Relaxed point defects in SrB2Se4 (Cccm)

Each is one defect in a periodic cell, named by the atoms that it adds and removes. Nearby atoms may have rearranged, and its site needn't be the most stable one. Unless it was free, the lattice is the bulk crystal's, which may come from another functional.

B in place of one Se atom (B17Se31Sr8, charge -1), loosely relaxed in r2SCAN:
56
Lattice="11.0807 0 0 5.5403 -10.7187 0 5.5403 0 -10.7481" pbc="T T T"
Se 17.939 -4.236 -10.739
B 8.198 -2.647 -10.725
B 13.85 -2.278 -10.735
Se 6.852 -1.092 -10.74
Se 18.013 -8.091 -9.211
Se 12.473 -8 -9.207
Se 9.517 -2.658 -9.155
Se 15.223 -2.564 -9.194
Sr 11.241 -0.231 -8.29
Sr 8.31 -5.365 -8.072
Sr 13.866 -5.3 -8.106
Sr 11.116 -10.713 -8.02
Se 9.726 -8.051 -6.912
Se 15.244 -8.091 -6.948
Se 6.907 -2.71 -6.928
Se 12.506 -2.733 -6.901
Se 17.993 -9.62 -5.442
B 8.329 -8.114 -5.371
B 13.874 -8.114 -5.386
B 16.633 -8.036 -5.414
Se 6.968 -6.526 -5.375
Se 12.514 -6.527 -5.377
Se 9.688 -4.273 -5.395
Se 15.23 -4.264 -5.351
B 5.559 -2.75 -5.356
B 11.1 -2.763 -5.38
B 8.331 -2.677 -5.412
Se 9.751 -1.177 -5.443
Se 12.455 -9.62 -5.327
B 11.095 -8.035 -5.343
B 13.874 -2.67 -5.34
Se 4.204 -1.159 -5.31
Se 9.699 -8.094 -3.812
Se 15.263 -8.064 -3.842
Se 6.972 -2.727 -3.841
Se 12.462 -2.716 -3.812
Sr 13.849 -5.376 -2.671
Sr 11.125 -0.017 -2.73
Sr 8.336 -5.308 -2.649
Sr 5.708 -0.215 -2.492
Se 12.473 -8.092 -1.552
Se 9.709 -2.584 -1.564
Se 6.937 -8.004 -1.55
Se 3.991 -2.651 -1.543
Se 9.725 -9.593 -0.006
Se 15.287 -9.577 -0.007
B 8.316 -8.066 -0.005
B 13.864 -8.085 -0.008
B 5.544 -7.983 -0.005
B 11.087 -8.026 -0.006
Se 4.121 -6.481 -0.004
Se 9.68 -6.495 -0.005
Se 6.898 -3.977 -0.011
B 11.035 -2.676 0
B 5.39 -2.456 -0.004
B 6.816 -1.732 -0.037

B in place of one Se atom (B17Se31Sr8, charge -3), loosely relaxed in r2SCAN:
56
Lattice="11.0807 0 0 5.5403 -10.7187 0 5.5403 0 -10.7481" pbc="T T T"
Se 15.424 -9.671 -10.729
Se 20.694 -9.581 -10.65
B 12.622 -8.044 -10.69
B 19.392 -7.875 -10.743
Se 6.919 -1.079 -10.729
B 11.147 -8.628 -9.953
B 12.36 -8.168 -9.166
Se 17.983 -7.959 -9.198
Se 15.233 -2.688 -9.208
Se 9.721 -2.636 -9.222
Sr 13.771 -5.705 -8.386
Sr 16.688 -10.674 -8.156
Sr 8.268 -5.348 -8.161
Sr 11.15 -10.713 -8.028
Se 15.292 -8.08 -6.94
Se 9.667 -8.041 -6.945
Se 6.948 -2.675 -6.918
Se 12.487 -2.72 -6.95
Se 12.529 -6.498 -5.487
Se 12.466 -9.595 -5.402
B 8.348 -8.064 -5.362
B 13.883 -8.09 -5.423
B 11.106 -7.996 -5.449
B 16.644 -7.991 -5.368
Se 6.977 -6.482 -5.36
Se 9.681 -4.218 -5.396
Se 15.219 -4.235 -5.416
B 5.554 -2.733 -5.368
B 11.103 -2.713 -5.404
B 13.866 -2.656 -5.405
B 8.331 -2.628 -5.373
Se 4.201 -1.143 -5.36
Se 9.753 -1.122 -5.385
Se 18.009 -9.577 -5.348
Se 9.785 -8.011 -3.868
Se 15.222 -8.016 -3.85
Se 6.946 -2.68 -3.826
Se 12.477 -2.654 -3.85
Sr 13.814 -5.36 -2.659
Sr 11.083 -10.651 -2.597
Sr 16.664 -10.597 -2.603
Sr 8.44 -5.402 -2.609
Se 7.081 -8.025 -1.846
Se 12.502 -8.026 -1.569
Se 4.162 -2.625 -1.578
Se 9.717 -2.598 -1.571
Se 9.931 -6.234 -0.084
Se 6.943 -4.201 -0.07
B 10.975 -7.969 -0.024
Se 3.928 -6.23 -0.041
Se 12.481 -4.147 -0.026
B 5.558 -2.672 -0.036
B 11.092 -2.652 -0.005
B 2.775 -2.6 -0.017
B 8.329 -2.641 -0.019
Se 6.957 -1.124 -0.017

B in place of one Se atom (B17Se31Sr8, charge -2, atomic moments summing to 0.5 μB), loosely relaxed in r2SCAN:
56
Lattice="11.0807 0 0 5.5403 -10.7187 0 5.5403 0 -10.7481" pbc="T T T"
Se 15.348 -9.654 -10.718
Se 20.668 -9.652 -10.658
B 19.285 -8.08 -10.705
B 16.665 -2.7 -10.743
Se 6.926 -1.104 -10.737
Se 9.624 -6.551 -10.61
B 10.862 -8.157 -10.129
B 12.244 -8.019 -9.323
Se 17.926 -7.994 -9.169
Se 9.745 -2.672 -9.208
Se 15.279 -2.7 -9.201
Sr 13.805 -5.652 -8.323
Sr 16.658 -10.705 -8.151
Sr 11.16 -10.581 -8.092
Sr 8.221 -5.343 -8.057
Se 12.502 -2.723 -6.95
Se 15.282 -8.083 -6.929
Se 9.67 -8.002 -6.93
Se 6.958 -2.625 -6.924
Se 12.54 -6.484 -5.45
Se 12.455 -9.586 -5.401
Se 18.015 -9.578 -5.369
B 8.344 -8.058 -5.352
B 13.875 -8.09 -5.411
B 11.111 -7.978 -5.43
B 16.64 -8.003 -5.366
Se 9.686 -4.211 -5.391
Se 15.245 -4.228 -5.417
B 5.569 -2.709 -5.374
B 11.122 -2.72 -5.402
B 13.885 -2.652 -5.407
B 8.34 -2.613 -5.374
Se 4.208 -1.129 -5.381
Se 9.775 -1.122 -5.385
Se 6.96 -6.482 -5.345
Se 9.784 -8.008 -3.861
Se 15.219 -8.049 -3.839
Se 6.957 -2.661 -3.826
Se 12.499 -2.683 -3.846
Sr 13.885 -5.388 -2.683
Sr 11.058 -10.663 -2.594
Sr 16.656 -10.668 -2.648
Sr 8.47 -5.38 -2.622
Se 7.059 -8.027 -1.952
Se 4.193 -2.662 -1.563
Se 9.754 -2.64 -1.554
Se 12.456 -8.017 -1.542
B 7.127 -7.98 -0.077
Se 9.925 -6.212 -0.057
Se 6.969 -4.217 -0.053
B 10.917 -7.963 -0.002
Se 12.568 -4.188 -0.02
B 5.587 -2.694 -0.02
B 8.363 -2.656 -0.003
B 2.818 -2.605 -0.003
Se 6.974 -1.139 -0.011
